Relaxed structures from a DFT study of an adlayer of atomic Cl on Co/Si-terminated CoSi(100)

They can include metastable forms and reference structures, such as a clean host or a free molecule. Learned potentials proposed many of the starting structures, and made any amorphous part.

A slab (Cl6Co48Si48), relaxed in rev-vdW-DF2 with the first 48 atoms held:
102
Lattice="12.4992 0 0 -3.1248 9.3744 0 0 0 25" pbc="T T F"
Co 0 2.219 6
Co 6.25 2.219 6
Co 3.125 5.344 6
Co 9.374 5.344 6
Co 0 8.469 6
Co 6.25 8.469 6
Si 0.983 0 6.055
Si 7.232 0 6.055
Si 4.107 3.125 6.055
Si 10.357 3.125 6.055
Si 0.983 6.25 6.055
Si 7.232 6.25 6.055
Si 4.687 0.58 6.874
Si 10.937 0.58 6.874
Co 2.468 1.562 6.929
Co 8.718 1.562 6.929
Si 1.562 3.704 6.874
Si 7.812 3.704 6.874
Co -0.657 4.687 6.929
Co 5.593 4.687 6.929
Si -1.562 6.829 6.874
Si 4.687 6.829 6.874
Co 2.468 7.812 6.929
Co 8.718 7.812 6.929
Co 4.687 2.468 8.21
Co 10.937 2.468 8.21
Co 1.562 5.593 8.21
Co 7.812 5.593 8.21
Co -1.562 8.718 8.21
Co 4.687 8.718 8.21
Si 0.58 1.562 8.264
Si 6.829 1.562 8.264
Si 3.704 4.687 8.264
Si 9.954 4.687 8.264
Si 0.58 7.812 8.264
Si 6.829 7.812 8.264
Co 5.344 0 9.139
Co 11.594 0 9.139
Si 3.125 0.983 9.084
Si 9.374 0.983 9.084
Co 2.219 3.125 9.139
Co 8.469 3.125 9.139
Si 0 4.107 9.084
Si 6.25 4.107 9.084
Co -0.906 6.25 9.139
Co 5.344 6.25 9.139
Si 3.125 7.232 9.084
Si 9.374 7.232 9.084
Co 0.019 2.218 10.417
Co 6.267 2.217 10.419
Co 3.141 5.343 10.415
Co 9.39 5.343 10.417
Co 0.017 8.474 10.414
Co 6.265 8.465 10.427
Si 4.116 3.116 10.475
Si 10.361 3.108 10.485
Si 0.984 6.245 10.473
Si 7.238 6.242 10.486
Si -2.138 9.368 10.496
Si 4.117 9.368 10.481
Si 4.69 0.553 11.33
Si 10.959 0.553 11.323
Co 8.743 1.523 11.34
Co 2.469 1.559 11.329
Si 1.577 3.675 11.315
Si 7.83 3.68 11.316
Co -0.644 4.647 11.334
Co 5.609 4.653 11.337
Si -1.543 6.812 11.315
Si 4.698 6.809 11.326
Co 2.481 7.797 11.313
Co 8.75 7.779 11.344
Co 4.713 2.469 12.572
Co 10.985 2.487 12.59
Co 1.578 5.585 12.562
Co 7.833 5.617 12.587
Co -1.508 8.751 12.612
Co 4.717 8.753 12.601
Si 0.583 1.521 12.833
Si 6.814 1.525 12.777
Si 3.686 4.642 12.752
Si 9.928 4.657 12.768
Si 0.587 7.761 12.784
Si 6.806 7.771 12.765
Co 8.457 3.046 13.438
Co -0.919 6.179 13.429
Si 3.208 0.916 13.549
Co 2.23 3.009 13.545
Si 0.102 4.027 13.534
Si 6.372 4.021 13.545
Co 5.297 6.166 13.471
Si 3.207 7.155 13.473
Co 2.232 9.239 13.494
Co 8.448 9.292 13.453
Si 9.504 0.921 13.561
Si 9.505 7.161 13.552
Cl -0.639 4.901 15.419
Cl 5.647 4.911 15.446
Cl 4.265 0.275 15.455
Cl 8.76 1.821 15.461
Cl 8.754 8.03 15.459
Cl 2.387 3.265 15.681

A slab (Cl7Co48Si48), relaxed in rev-vdW-DF2 with the first 48 atoms held:
103
Lattice="12.4992 0 0 -3.1248 9.3744 0 0 0 25" pbc="T T F"
Co 0 2.219 6
Co 6.25 2.219 6
Co 3.125 5.344 6
Co 9.374 5.344 6
Co 0 8.469 6
Co 6.25 8.469 6
Si 0.983 0 6.055
Si 7.232 0 6.055
Si 4.107 3.125 6.055
Si 10.357 3.125 6.055
Si 0.983 6.25 6.055
Si 7.232 6.25 6.055
Si 4.687 0.58 6.874
Si 10.937 0.58 6.874
Co 2.468 1.562 6.929
Co 8.718 1.562 6.929
Si 1.562 3.704 6.874
Si 7.812 3.704 6.874
Co -0.657 4.687 6.929
Co 5.593 4.687 6.929
Si -1.562 6.829 6.874
Si 4.687 6.829 6.874
Co 2.468 7.812 6.929
Co 8.718 7.812 6.929
Co 4.687 2.468 8.21
Co 10.937 2.468 8.21
Co 1.562 5.593 8.21
Co 7.812 5.593 8.21
Co -1.562 8.718 8.21
Co 4.687 8.718 8.21
Si 0.58 1.562 8.264
Si 6.829 1.562 8.264
Si 3.704 4.687 8.264
Si 9.954 4.687 8.264
Si 0.58 7.812 8.264
Si 6.829 7.812 8.264
Co 5.344 0 9.139
Co 11.594 0 9.139
Si 3.125 0.983 9.084
Si 9.374 0.983 9.084
Co 2.219 3.125 9.139
Co 8.469 3.125 9.139
Si 0 4.107 9.084
Si 6.25 4.107 9.084
Co -0.906 6.25 9.139
Co 5.344 6.25 9.139
Si 3.125 7.232 9.084
Si 9.374 7.232 9.084
Co 0.019 2.222 10.414
Co 6.268 2.225 10.412
Co 9.384 5.342 10.425
Co 3.145 5.351 10.412
Co 0.019 8.469 10.415
Co 6.267 8.464 10.418
Si 4.113 3.125 10.474
Si 10.361 3.119 10.484
Si 0.987 6.244 10.494
Si 7.234 6.228 10.503
Si -2.138 9.356 10.486
Si 4.115 9.369 10.471
Si 10.961 0.549 11.314
Si 4.701 0.553 11.314
Co 2.474 1.523 11.33
Co 8.742 1.519 11.323
Si 1.587 3.689 11.316
Si 7.815 3.68 11.338
Co -0.625 4.654 11.34
Co 5.612 4.655 11.338
Si -1.541 6.801 11.324
Si 4.691 6.805 11.324
Co 2.467 7.812 11.322
Co 8.743 7.762 11.342
Co 4.7 2.455 12.544
Co 10.976 2.489 12.572
Co 1.619 5.629 12.605
Co 7.833 5.604 12.631
Co -1.511 8.734 12.589
Co 4.713 8.741 12.56
Si 0.562 1.531 12.769
Si 6.805 1.559 12.758
Si 3.718 4.638 12.782
Si 9.934 4.651 12.763
Si 0.586 7.772 12.834
Si 6.82 7.781 12.778
Co 8.489 3.015 13.422
Co 2.211 3.059 13.436
Co -0.92 6.167 13.45
Co 5.359 6.152 13.437
Co 8.471 9.286 13.434
Si 3.23 0.908 13.531
Si 9.515 0.894 13.544
Si 0.134 4.04 13.549
Si 3.215 7.176 13.538
Co 2.23 9.263 13.539
Si 9.501 7.157 13.569
Si 6.388 4.03 13.733
Cl 2.478 1.779 15.412
Cl 8.816 1.768 15.438
Cl 4.259 6.601 15.414
Cl -0.624 4.904 15.453
Cl 8.78 8.086 15.464
Cl 5.466 0.06 15.679
Cl 5.885 3.648 15.743

A slab (Cl7Co48Si48), relaxed in rev-vdW-DF2 with the first 48 atoms held:
103
Lattice="12.4992 0 0 -3.1248 9.3744 0 0 0 25" pbc="T T F"
Co 0 2.219 6
Co 6.25 2.219 6
Co 3.125 5.344 6
Co 9.374 5.344 6
Co 0 8.469 6
Co 6.25 8.469 6
Si 0.983 0 6.055
Si 7.232 0 6.055
Si 4.107 3.125 6.055
Si 10.357 3.125 6.055
Si 0.983 6.25 6.055
Si 7.232 6.25 6.055
Si 4.687 0.58 6.874
Si 10.937 0.58 6.874
Co 2.468 1.562 6.929
Co 8.718 1.562 6.929
Si 1.562 3.704 6.874
Si 7.812 3.704 6.874
Co -0.657 4.687 6.929
Co 5.593 4.687 6.929
Si -1.562 6.829 6.874
Si 4.687 6.829 6.874
Co 2.468 7.812 6.929
Co 8.718 7.812 6.929
Co 4.687 2.468 8.21
Co 10.937 2.468 8.21
Co 1.562 5.593 8.21
Co 7.812 5.593 8.21
Co -1.562 8.718 8.21
Co 4.687 8.718 8.21
Si 0.58 1.562 8.264
Si 6.829 1.562 8.264
Si 3.704 4.687 8.264
Si 9.954 4.687 8.264
Si 0.58 7.812 8.264
Si 6.829 7.812 8.264
Co 5.344 0 9.139
Co 11.594 0 9.139
Si 3.125 0.983 9.084
Si 9.374 0.983 9.084
Co 2.219 3.125 9.139
Co 8.469 3.125 9.139
Si 0 4.107 9.084
Si 6.25 4.107 9.084
Co -0.906 6.25 9.139
Co 5.344 6.25 9.139
Si 3.125 7.232 9.084
Si 9.374 7.232 9.084
Co 0.021 2.224 10.415
Co 6.269 2.227 10.415
Co 3.147 5.343 10.41
Co 9.383 5.343 10.426
Co 0.014 8.473 10.408
Co 6.266 8.466 10.423
Si 4.116 3.121 10.475
Si 10.361 3.113 10.488
Si 0.988 6.239 10.478
Si 7.234 6.231 10.504
Si -2.14 9.366 10.494
Si 4.115 9.372 10.472
Si 4.688 0.549 11.319
Si 10.966 0.55 11.318
Co 8.746 1.521 11.329
Co 2.46 1.557 11.323
Si 1.588 3.68 11.322
Si 7.815 3.68 11.341
Co -0.629 4.65 11.337
Co 5.611 4.655 11.341
Si -1.544 6.809 11.316
Si 4.688 6.804 11.326
Co 2.47 7.792 11.294
Co 8.747 7.766 11.347
Co 4.707 2.449 12.553
Co 10.998 2.485 12.582
Co 1.612 5.598 12.578
Co 7.829 5.606 12.635
Co -1.508 8.745 12.605
Co 4.708 8.741 12.564
Si 0.591 1.52 12.833
Si 6.815 1.557 12.782
Si 3.716 4.622 12.774
Si 9.936 4.656 12.762
Si 0.587 7.763 12.78
Si 6.811 7.775 12.78
Co 8.502 3.025 13.42
Co 5.336 6.142 13.448
Co -0.916 6.179 13.434
Co 8.466 9.284 13.439
Si 9.515 0.894 13.544
Si 0.114 4.035 13.536
Si 3.203 7.174 13.541
Co 2.242 9.249 13.457
Si 3.217 0.904 13.553
Co 2.238 3.001 13.553
Si 9.501 7.157 13.566
Si 6.391 4.032 13.739
Cl 4.269 0.235 15.439
Cl 8.818 1.758 15.443
Cl -0.644 4.905 15.417
Cl 4.251 6.623 15.442
Cl 8.783 8.068 15.465
Cl 2.326 3.2 15.694
Cl 5.934 3.646 15.757

A slab (Cl7Co48Si48), relaxed in rev-vdW-DF2 with the first 48 atoms held:
103
Lattice="12.4992 0 0 -3.1248 9.3744 0 0 0 25" pbc="T T F"
Co 0 2.219 6
Co 6.25 2.219 6
Co 3.125 5.344 6
Co 9.374 5.344 6
Co 0 8.469 6
Co 6.25 8.469 6
Si 0.983 0 6.055
Si 7.232 0 6.055
Si 4.107 3.125 6.055
Si 10.357 3.125 6.055
Si 0.983 6.25 6.055
Si 7.232 6.25 6.055
Si 4.687 0.58 6.874
Si 10.937 0.58 6.874
Co 2.468 1.562 6.929
Co 8.718 1.562 6.929
Si 1.562 3.704 6.874
Si 7.812 3.704 6.874
Co -0.657 4.687 6.929
Co 5.593 4.687 6.929
Si -1.562 6.829 6.874
Si 4.687 6.829 6.874
Co 2.468 7.812 6.929
Co 8.718 7.812 6.929
Co 4.687 2.468 8.21
Co 10.937 2.468 8.21
Co 1.562 5.593 8.21
Co 7.812 5.593 8.21
Co -1.562 8.718 8.21
Co 4.687 8.718 8.21
Si 0.58 1.562 8.264
Si 6.829 1.562 8.264
Si 3.704 4.687 8.264
Si 9.954 4.687 8.264
Si 0.58 7.812 8.264
Si 6.829 7.812 8.264
Co 5.344 0 9.139
Co 11.594 0 9.139
Si 3.125 0.983 9.084
Si 9.374 0.983 9.084
Co 2.219 3.125 9.139
Co 8.469 3.125 9.139
Si 0 4.107 9.084
Si 6.25 4.107 9.084
Co -0.906 6.25 9.139
Co 5.344 6.25 9.139
Si 3.125 7.232 9.084
Si 9.374 7.232 9.084
Co 0.027 2.219 10.421
Co 6.256 2.215 10.421
Co 3.142 5.34 10.418
Co 9.392 5.341 10.412
Co 0.018 8.49 10.416
Co 6.268 8.472 10.412
Si 0.987 0.005 10.491
Si 4.108 3.1 10.508
Si 10.364 3.107 10.482
Si 7.237 6.236 10.479
Si 0.986 6.25 10.47
Si 4.111 9.367 10.483
Si 4.697 0.559 11.339
Si 10.964 0.554 11.322
Co 8.744 1.523 11.334
Si 1.578 3.684 11.32
Si 7.828 3.672 11.318
Co -0.643 4.65 11.324
Co 5.62 4.634 11.332
Si -1.548 6.803 11.306
Si 4.715 6.803 11.308
Co 2.491 7.773 11.327
Co 8.725 7.773 11.33
Co 2.482 1.55 11.396
Co 4.708 2.479 12.639
Co 10.989 2.491 12.584
Co 1.583 5.619 12.55
Co 7.845 5.611 12.573
Co -1.548 8.715 12.56
Co 4.727 8.739 12.572
Si 0.592 1.523 12.826
Si 6.817 1.531 12.77
Si 3.702 4.675 12.751
Si 9.933 4.653 12.767
Si 0.556 7.812 12.765
Si 6.812 7.781 12.767
Co 8.464 3.039 13.44
Co -0.916 6.178 13.428
Co 5.348 6.15 13.425
Co 2.247 9.283 13.423
Co 2.23 3.087 13.522
Si 0.095 4.043 13.524
Si 3.272 7.143 13.544
Si 9.494 7.149 13.542
Co 8.457 9.299 13.451
Si 9.505 0.912 13.552
Si 6.383 4.03 13.571
Si 3.263 0.892 13.712
Cl -0.673 4.916 15.411
Cl 2.536 7.992 15.431
Cl 8.712 8.005 15.436
Cl 8.755 1.796 15.454
Cl 2.522 3.773 15.543
Cl 5.74 5.01 15.458
Cl 2.621 0.372 15.655

A slab (Cl7Co48Si48), relaxed in rev-vdW-DF2 with the first 48 atoms held:
103
Lattice="12.4992 0 0 -3.1248 9.3744 0 0 0 25" pbc="T T F"
Co 0 2.219 6
Co 6.25 2.219 6
Co 3.125 5.344 6
Co 9.374 5.344 6
Co 0 8.469 6
Co 6.25 8.469 6
Si 0.983 0 6.055
Si 7.232 0 6.055
Si 4.107 3.125 6.055
Si 10.357 3.125 6.055
Si 0.983 6.25 6.055
Si 7.232 6.25 6.055
Si 4.687 0.58 6.874
Si 10.937 0.58 6.874
Co 2.468 1.562 6.929
Co 8.718 1.562 6.929
Si 1.562 3.704 6.874
Si 7.812 3.704 6.874
Co -0.657 4.687 6.929
Co 5.593 4.687 6.929
Si -1.562 6.829 6.874
Si 4.687 6.829 6.874
Co 2.468 7.812 6.929
Co 8.718 7.812 6.929
Co 4.687 2.468 8.21
Co 10.937 2.468 8.21
Co 1.562 5.593 8.21
Co 7.812 5.593 8.21
Co -1.562 8.718 8.21
Co 4.687 8.718 8.21
Si 0.58 1.562 8.264
Si 6.829 1.562 8.264
Si 3.704 4.687 8.264
Si 9.954 4.687 8.264
Si 0.58 7.812 8.264
Si 6.829 7.812 8.264
Co 5.344 0 9.139
Co 11.594 0 9.139
Si 3.125 0.983 9.084
Si 9.374 0.983 9.084
Co 2.219 3.125 9.139
Co 8.469 3.125 9.139
Si 0 4.107 9.084
Si 6.25 4.107 9.084
Co -0.906 6.25 9.139
Co 5.344 6.25 9.139
Si 3.125 7.232 9.084
Si 9.374 7.232 9.084
Co 0.016 2.217 10.425
Co 6.264 2.215 10.406
Co 3.139 5.354 10.411
Co 9.392 5.352 10.419
Co 0.012 8.469 10.429
Co 6.272 8.469 10.41
Si 4.109 3.112 10.479
Si 10.365 3.125 10.473
Si 0.984 6.249 10.499
Si 7.241 6.25 10.476
Si -2.14 9.35 10.509
Si 4.117 9.358 10.478
Si 4.707 0.552 11.322
Si 10.937 0.553 11.33
Co 2.495 1.513 11.347
Co 8.721 1.541 11.295
Si 1.587 3.683 11.312
Si 7.809 3.672 11.318
Co -0.625 4.65 11.335
Co 5.587 4.663 11.296
Si -1.556 6.806 11.346
Si 4.699 6.801 11.328
Co 2.48 7.811 11.335
Co 8.74 7.781 11.349
Co 4.735 2.465 12.578
Co 10.954 2.494 12.567
Co 1.623 5.622 12.602
Co 7.823 5.57 12.555
Co -1.523 8.726 12.646
Co 4.747 8.715 12.582
Si 0.563 1.53 12.778
Si 6.835 1.501 12.761
Si 3.713 4.637 12.78
Si 9.93 4.676 12.782
Si 6.855 7.74 12.801
Si 0.591 7.772 12.835
Co 2.218 3.045 13.424
Co -0.887 6.152 13.431
Co 8.472 9.278 13.45
Si 9.457 0.926 13.547
Co 8.472 2.987 13.461
Si 0.139 4.019 13.543
Co 5.373 6.109 13.472
Si 3.236 0.903 13.554
Si 6.332 4.024 13.558
Si 3.23 7.156 13.558
Co 2.247 9.251 13.551
Si 9.504 7.163 13.745
Cl 2.522 1.812 15.435
Cl -0.569 4.868 15.444
Cl 10.508 0.378 15.451
Cl 7.409 3.369 15.45
Cl 4.28 6.493 15.451
Cl 5.559 0.133 15.683
Cl 9.004 6.748 15.756

A slab (Cl12Co48Si48), relaxed in rev-vdW-DF2 with the first 48 atoms held:
108
Lattice="12.4992 0 0 -3.1248 9.3744 0 0 0 25" pbc="T T F"
Co 0 2.219 6
Co 6.25 2.219 6
Co 3.125 5.344 6
Co 9.374 5.344 6
Co 0 8.469 6
Co 6.25 8.469 6
Si 0.983 0 6.055
Si 7.232 0 6.055
Si 4.107 3.125 6.055
Si 10.357 3.125 6.055
Si 0.983 6.25 6.055
Si 7.232 6.25 6.055
Si 4.687 0.58 6.874
Si 10.937 0.58 6.874
Co 2.468 1.562 6.929
Co 8.718 1.562 6.929
Si 1.562 3.704 6.874
Si 7.812 3.704 6.874
Co -0.657 4.687 6.929
Co 5.593 4.687 6.929
Si -1.562 6.829 6.874
Si 4.687 6.829 6.874
Co 2.468 7.812 6.929
Co 8.718 7.812 6.929
Co 4.687 2.468 8.21
Co 10.937 2.468 8.21
Co 1.562 5.593 8.21
Co 7.812 5.593 8.21
Co -1.562 8.718 8.21
Co 4.687 8.718 8.21
Si 0.58 1.562 8.264
Si 6.829 1.562 8.264
Si 3.704 4.687 8.264
Si 9.954 4.687 8.264
Si 0.58 7.812 8.264
Si 6.829 7.812 8.264
Co 5.344 0 9.139
Co 11.594 0 9.139
Si 3.125 0.983 9.084
Si 9.374 0.983 9.084
Co 2.219 3.125 9.139
Co 8.469 3.125 9.139
Si 0 4.107 9.084
Si 6.25 4.107 9.084
Co -0.906 6.25 9.139
Co 5.344 6.25 9.139
Si 3.125 7.232 9.084
Si 9.374 7.232 9.084
Co 0 2.222 10.429
Co 6.249 2.221 10.429
Co 3.113 5.326 10.421
Co 9.363 5.326 10.421
Co 0.014 8.473 10.4
Co 6.264 8.474 10.4
Si 4.108 3.092 10.518
Si 10.358 3.092 10.518
Si 0.986 6.242 10.486
Si 7.236 6.242 10.486
Si -2.146 9.367 10.477
Si 4.104 9.366 10.477
Si 4.698 0.57 11.326
Si 10.948 0.57 11.326
Co 2.506 1.509 11.327
Co 8.755 1.509 11.326
Si 1.591 3.636 11.347
Si 7.841 3.636 11.347
Co -0.625 4.65 11.324
Co 5.625 4.65 11.324
Si -1.594 6.805 11.315
Si 4.655 6.805 11.314
Co 2.486 7.785 11.28
Co 8.736 7.785 11.28
Co 1.569 5.532 12.631
Co 7.819 5.532 12.631
Co -1.504 8.686 12.56
Co 4.746 8.686 12.56
Si 0.631 1.513 12.731
Si 6.88 1.513 12.731
Co 4.75 2.489 12.717
Co 11 2.488 12.716
Si 3.72 4.761 12.663
Si 9.969 4.763 12.663
Si 0.631 7.803 12.685
Si 6.881 7.804 12.686
Co -0.88 6.161 13.422
Co 5.37 6.16 13.421
Co 2.275 9.302 13.395
Co 8.525 9.301 13.395
Co 2.27 2.966 13.523
Co 8.52 2.965 13.523
Si 0.055 4.062 13.51
Si 6.303 4.063 13.511
Si 3.19 0.708 13.678
Si 9.438 0.71 13.68
Si -2.545 7.632 14.269
Si 3.706 7.633 14.27
Cl 2.147 6.168 14.794
Cl 8.396 6.168 14.794
Cl 4.103 3.2 14.91
Cl 10.352 3.199 14.91
Cl 0.939 3.313 15.396
Cl 7.187 3.314 15.396
Cl -1.102 6.57 15.661
Cl 5.148 6.568 15.662
Cl 2.819 9.089 15.656
Cl 9.068 9.091 15.656
Cl 2.832 0.455 15.756
Cl 9.081 0.452 15.758

A slab (Cl12Co48Si48), relaxed in rev-vdW-DF2 with the first 48 atoms held:
108
Lattice="12.4992 0 0 -3.1248 9.3744 0 0 0 25" pbc="T T F"
Co 0 2.219 6
Co 6.25 2.219 6
Co 3.125 5.344 6
Co 9.374 5.344 6
Co 0 8.469 6
Co 6.25 8.469 6
Si 0.983 0 6.055
Si 7.232 0 6.055
Si 4.107 3.125 6.055
Si 10.357 3.125 6.055
Si 0.983 6.25 6.055
Si 7.232 6.25 6.055
Si 4.687 0.58 6.874
Si 10.937 0.58 6.874
Co 2.468 1.562 6.929
Co 8.718 1.562 6.929
Si 1.562 3.704 6.874
Si 7.812 3.704 6.874
Co -0.657 4.687 6.929
Co 5.593 4.687 6.929
Si -1.562 6.829 6.874
Si 4.687 6.829 6.874
Co 2.468 7.812 6.929
Co 8.718 7.812 6.929
Co 4.687 2.468 8.21
Co 10.937 2.468 8.21
Co 1.562 5.593 8.21
Co 7.812 5.593 8.21
Co -1.562 8.718 8.21
Co 4.687 8.718 8.21
Si 0.58 1.562 8.264
Si 6.829 1.562 8.264
Si 3.704 4.687 8.264
Si 9.954 4.687 8.264
Si 0.58 7.812 8.264
Si 6.829 7.812 8.264
Co 5.344 0 9.139
Co 11.594 0 9.139
Si 3.125 0.983 9.084
Si 9.374 0.983 9.084
Co 2.219 3.125 9.139
Co 8.469 3.125 9.139
Si 0 4.107 9.084
Si 6.25 4.107 9.084
Co -0.906 6.25 9.139
Co 5.344 6.25 9.139
Si 3.125 7.232 9.084
Si 9.374 7.232 9.084
Co -0.014 2.198 10.42
Co 6.235 2.205 10.421
Co 3.138 5.348 10.408
Co 9.402 5.346 10.392
Co 0 8.474 10.433
Co 6.246 8.472 10.432
Si 4.106 3.119 10.496
Si 10.368 3.114 10.481
Si 0.976 6.245 10.478
Si 7.236 6.257 10.45
Si -2.14 9.348 10.518
Si 4.105 9.339 10.511
Si 10.962 0.511 11.348
Co 2.514 1.527 11.326
Co 8.739 1.532 11.322
Si 1.519 3.674 11.319
Si 7.825 3.684 11.271
Co -0.649 4.664 11.28
Co 5.613 4.658 11.337
Si -1.555 6.823 11.327
Si 4.691 6.824 11.329
Co 2.499 7.764 11.339
Co 8.756 7.77 11.315
Si 4.709 0.531 11.353
Co 7.869 5.588 12.499
Co 10.926 2.399 12.634
Co 1.593 5.555 12.563
Si 0.592 1.63 12.661
Si 6.843 1.597 12.656
Co 4.732 2.462 12.675
Si 3.711 4.698 12.699
Si 9.988 4.668 12.695
Si 0.617 7.766 12.734
Si 6.881 7.754 12.735
Co -1.503 8.747 12.72
Co 4.746 8.736 12.719
Co 2.243 3.035 13.427
Co 8.444 3.034 13.448
Co -0.873 6.18 13.398
Co 5.391 6.166 13.442
Si 9.417 0.939 13.523
Si 3.183 0.951 13.517
Co 2.257 9.247 13.525
Co 8.515 9.204 13.532
Si 6.436 4.153 13.563
Si 9.419 6.948 13.676
Si 3.145 6.968 13.686
Si 0.566 4.519 14.293
Cl -0.956 3.022 14.766
Cl 0.968 0.009 14.923
Cl 7.229 0.011 14.896
Cl 5.227 3.075 14.985
Cl 4.045 0.192 15.399
Cl 10.31 0.189 15.377
Cl 8.442 3.156 15.62
Cl 5.783 6.302 15.562
Cl 1.998 3.464 15.667
Cl -0.399 5.942 15.662
Cl 8.96 6.59 15.691
Cl 2.672 6.726 15.726

A slab (Cl12Co48Si48), relaxed in rev-vdW-DF2 with the first 48 atoms held:
108
Lattice="12.4992 0 0 -3.1248 9.3744 0 0 0 25" pbc="T T F"
Co 0 2.219 6
Co 6.25 2.219 6
Co 3.125 5.344 6
Co 9.374 5.344 6
Co 0 8.469 6
Co 6.25 8.469 6
Si 0.983 0 6.055
Si 7.232 0 6.055
Si 4.107 3.125 6.055
Si 10.357 3.125 6.055
Si 0.983 6.25 6.055
Si 7.232 6.25 6.055
Si 4.687 0.58 6.874
Si 10.937 0.58 6.874
Co 2.468 1.562 6.929
Co 8.718 1.562 6.929
Si 1.562 3.704 6.874
Si 7.812 3.704 6.874
Co -0.657 4.687 6.929
Co 5.593 4.687 6.929
Si -1.562 6.829 6.874
Si 4.687 6.829 6.874
Co 2.468 7.812 6.929
Co 8.718 7.812 6.929
Co 4.687 2.468 8.21
Co 10.937 2.468 8.21
Co 1.562 5.593 8.21
Co 7.812 5.593 8.21
Co -1.562 8.718 8.21
Co 4.687 8.718 8.21
Si 0.58 1.562 8.264
Si 6.829 1.562 8.264
Si 3.704 4.687 8.264
Si 9.954 4.687 8.264
Si 0.58 7.812 8.264
Si 6.829 7.812 8.264
Co 5.344 0 9.139
Co 11.594 0 9.139
Si 3.125 0.983 9.084
Si 9.374 0.983 9.084
Co 2.219 3.125 9.139
Co 8.469 3.125 9.139
Si 0 4.107 9.084
Si 6.25 4.107 9.084
Co -0.906 6.25 9.139
Co 5.344 6.25 9.139
Si 3.125 7.232 9.084
Si 9.374 7.232 9.084
Co 0.024 2.236 10.407
Co 6.274 2.235 10.407
Co 3.122 5.335 10.435
Co 9.371 5.336 10.435
Co 0.002 8.476 10.398
Co 6.252 8.475 10.399
Si 4.111 3.126 10.489
Si 10.361 3.126 10.49
Si 0.977 6.228 10.522
Si 7.227 6.228 10.523
Si -2.148 9.355 10.482
Si 4.102 9.355 10.483
Si 4.704 0.548 11.295
Si 10.953 0.548 11.295
Co 2.498 1.502 11.324
Co 8.748 1.501 11.322
Si 1.595 3.662 11.328
Si 7.843 3.662 11.328
Co 2.477 7.779 11.295
Co 8.727 7.78 11.296
Co -0.635 4.656 11.357
Co 5.616 4.657 11.357
Si -1.613 6.79 11.355
Si 4.636 6.79 11.355
Co 4.727 2.447 12.555
Co 10.977 2.446 12.555
Co -1.485 8.701 12.57
Co 4.764 8.702 12.57
Si 0.613 1.574 12.732
Si 6.863 1.574 12.733
Co 1.526 5.488 12.68
Co 7.775 5.487 12.682
Si 0.63 7.833 12.697
Si 6.879 7.831 12.698
Si 3.757 4.665 12.855
Si 10.006 4.665 12.856
Co 2.335 2.943 13.406
Co 8.585 2.942 13.405
Co -0.895 6.154 13.439
Co 5.355 6.154 13.439
Co 2.311 9.344 13.389
Co 8.562 9.344 13.39
Si 3.281 0.819 13.703
Si 9.53 0.819 13.703
Si 0.037 3.947 13.671
Si 6.287 3.947 13.673
Si -2.543 7.694 14.3
Si 3.707 7.695 14.299
Cl 1.988 6.371 14.756
Cl 8.238 6.37 14.758
Cl 3.188 3.656 15.264
Cl 9.438 3.655 15.263
Cl 0.004 3.524 15.733
Cl 6.255 3.526 15.733
Cl -1.206 6.611 15.668
Cl 5.044 6.612 15.668
Cl 2.873 9.202 15.654
Cl 9.122 9.201 15.653
Cl 2.889 0.504 15.75
Cl 9.139 0.503 15.751
